Relaxed structures: Rh(111) on WO3(010) (monoclinic tungsten trioxide structure)

The metal film is strained to fit the substrate, and the learned potential PET-MAD placed it. DFT then relaxed the substrate's upper half and the film's two nearest planes, with the rest of the film rigid.

The substrate's slab alone (96 O and 32 W atoms), relaxed in r2SCAN+rVV10:
128
Lattice="-4.9554 5.3286 0 -10.8923 -10.6573 0 0 0 35.172" pbc="T T F"
O -13.332 -5.062 5.506
O -10.078 -2.541 5.5
O -7.886 0.267 5.506
O -4.631 2.788 5.5
O -11.839 -6.628 7.172
O -6.818 -6.534 7.168
W -13.053 -5.098 7.167
W -10.271 -2.454 7.171
O -6.393 -1.299 7.172
O -1.372 -1.205 7.168
W -7.607 0.231 7.167
W -4.825 2.874 7.171
O -11.715 -3.875 7.331
O -6.269 1.454 7.331
O -12.058 -9.302 7.449
O -6.612 -3.973 7.449
O -14.489 -6.492 7.599
O -9.122 -3.933 7.634
O -9.043 -1.163 7.599
O -3.675 1.396 7.634
O -9.434 -9.123 7.674
O -3.988 -3.794 7.674
W -10.907 -8.024 7.947
W -5.461 -2.696 7.947
O -9.386 -6.577 7.955
W -8.034 -5.403 7.977
O -3.939 -1.248 7.955
W -2.587 -0.074 7.977
O -12.796 -5.304 9.489
O -10.701 -2.441 9.48
O -7.35 0.025 9.489
O -5.255 2.887 9.48
O -11.216 -7.94 9.642
O -7.598 -5.347 9.649
O -5.769 -2.612 9.642
O -2.152 -0.018 9.649
O -9.368 -9.124 11.185
W -13.015 -5.136 11.204
O -9.081 -3.785 11.218
O -3.922 -3.795 11.185
W -10.371 -2.43 11.188
W -7.569 0.192 11.204
O -3.635 1.543 11.218
W -4.925 2.899 11.188
O -9.55 -6.483 11.272
O -14.661 -6.399 11.279
O -4.104 -1.154 11.272
O -9.214 -1.071 11.279
O -11.668 -4.022 11.624
O -6.222 1.307 11.624
W -8.206 -5.394 11.748
W -2.759 -0.066 11.748
O -11.989 -9.434 11.836
W -10.837 -8.072 11.793
O -12.137 -6.699 11.801
O -6.543 -4.106 11.836
W -5.391 -2.744 11.793
O -11.85 -1.425 11.801
O -6.691 -1.37 11.801
O -6.404 3.903 11.801
O -10.335 -7.936 13.429
O -8.443 -5.219 13.436
O -4.888 -2.607 13.429
O -2.996 0.11 13.436
O -13.643 -5.219 13.567
O -10.089 -2.607 13.574
O -8.197 0.11 13.567
O -4.643 2.721 13.574
O -12.095 -6.754 15.2
O -6.937 -6.699 15.201
O -11.743 -4.106 15.168
W -10.592 -2.744 15.209
O -6.649 -1.425 15.2
O -1.491 -1.371 15.201
O -6.297 1.222 15.168
W -5.146 2.585 15.209
W -13.407 -5.395 15.254
W -7.961 -0.066 15.254
O -11.914 -9.351 15.377
O -6.468 -4.022 15.377
O -14.751 -6.483 15.731
O -9.46 -6.4 15.726
O -9.305 -1.154 15.731
O -4.014 -1.071 15.726
O -9.326 -9.114 15.785
W -10.617 -7.759 15.814
W -7.814 -5.136 15.798
O -9.123 -3.795 15.818
O -3.88 -3.786 15.785
W -5.171 -2.43 15.814
W -2.367 0.192 15.798
O -3.677 1.533 15.818
O -12.799 -5.348 17.354
O -10.972 -2.613 17.361
O -7.353 -0.02 17.354
O -5.526 2.716 17.361
O -10.95 -7.772 17.522
O -7.593 -5.303 17.512
O -5.504 -2.443 17.522
O -2.147 0.025 17.512
O -14.585 -6.581 19.048
W -13.236 -5.405 19.026
O -9.139 -1.252 19.048
W -7.789 -0.076 19.026
W -10.663 -2.698 19.055
W -5.216 2.631 19.055
O -9.191 -3.799 19.326
O -3.745 1.53 19.326
O -9.288 -6.496 19.398
O -14.326 -3.937 19.367
O -3.841 -1.168 19.398
O -8.88 1.392 19.367
O -11.816 -3.973 19.555
O -6.37 1.356 19.555
O -11.963 -9.204 19.678
O -6.517 -3.875 19.678
W -10.518 -7.784 19.832
O -12.018 -6.533 19.836
W -7.854 -5.1 19.835
W -5.072 -2.455 19.832
O -11.593 -1.299 19.831
O -6.572 -1.205 19.836
W -2.408 0.228 19.835
O -6.147 4.029 19.831
O -10.318 -7.869 21.502
O -8.141 -5.068 21.495
O -4.871 -2.541 21.502
O -2.695 0.261 21.495

The strained film alone (68 Rh atoms), relaxed in r2SCAN+rVV10:
68
Lattice="-4.9554 5.3286 0 -10.8923 -10.6573 0 0 0 35.172" pbc="T T F"
Rh -9.556 -9.258 23.93
Rh -12.295 -8.945 23.93
Rh -7.925 -7.064 23.93
Rh -10.664 -6.751 23.93
Rh -13.403 -6.437 23.93
Rh -6.294 -4.87 23.93
Rh -9.033 -4.557 23.93
Rh -11.772 -4.243 23.93
Rh -4.664 -2.676 23.93
Rh -7.403 -2.363 23.93
Rh -10.142 -2.049 23.93
Rh -3.033 -0.482 23.93
Rh -5.772 -0.168 23.93
Rh -8.511 0.145 23.93
Rh -4.141 2.026 23.93
Rh -6.88 2.339 23.93
Rh -5.25 4.533 23.93
Rh -10.837 -8.325 26.054
Rh -9.206 -6.131 26.054
Rh -11.945 -5.817 26.054
Rh -14.684 -5.504 26.054
Rh -4.836 -4.25 26.054
Rh -7.575 -3.936 26.054
Rh -10.314 -3.623 26.054
Rh -13.053 -3.309 26.054
Rh -3.206 -2.056 26.054
Rh -5.944 -1.742 26.054
Rh -8.683 -1.429 26.054
Rh -11.422 -1.115 26.054
Rh -1.575 0.138 26.054
Rh -4.314 0.452 26.054
Rh -7.053 0.765 26.054
Rh -2.683 2.646 26.054
Rh -5.422 2.959 26.054
Rh -11.012 -9.9 28.162
Rh -9.382 -7.706 28.162
Rh -12.121 -7.392 28.162
Rh -7.751 -5.512 28.162
Rh -10.49 -5.198 28.162
Rh -13.229 -4.885 28.162
Rh -6.12 -3.317 28.162
Rh -8.859 -3.004 28.162
Rh -11.598 -2.69 28.162
Rh -1.751 -1.437 28.162
Rh -4.49 -1.123 28.162
Rh -7.229 -0.81 28.162
Rh -9.967 -0.496 28.162
Rh -2.859 1.071 28.162
Rh -5.598 1.384 28.162
Rh -8.337 1.698 28.162
Rh -3.967 3.578 28.162
Rh -9.556 -9.273 30.349
Rh -12.295 -8.959 30.349
Rh -7.925 -7.079 30.349
Rh -10.664 -6.765 30.349
Rh -13.403 -6.452 30.349
Rh -6.295 -4.885 30.349
Rh -9.034 -4.571 30.349
Rh -11.772 -4.258 30.349
Rh -4.664 -2.69 30.349
Rh -7.403 -2.377 30.349
Rh -10.142 -2.064 30.349
Rh -3.033 -0.496 30.349
Rh -5.772 -0.183 30.349
Rh -8.511 0.131 30.349
Rh -4.141 2.011 30.349
Rh -6.88 2.325 30.349
Rh -5.25 4.519 30.349
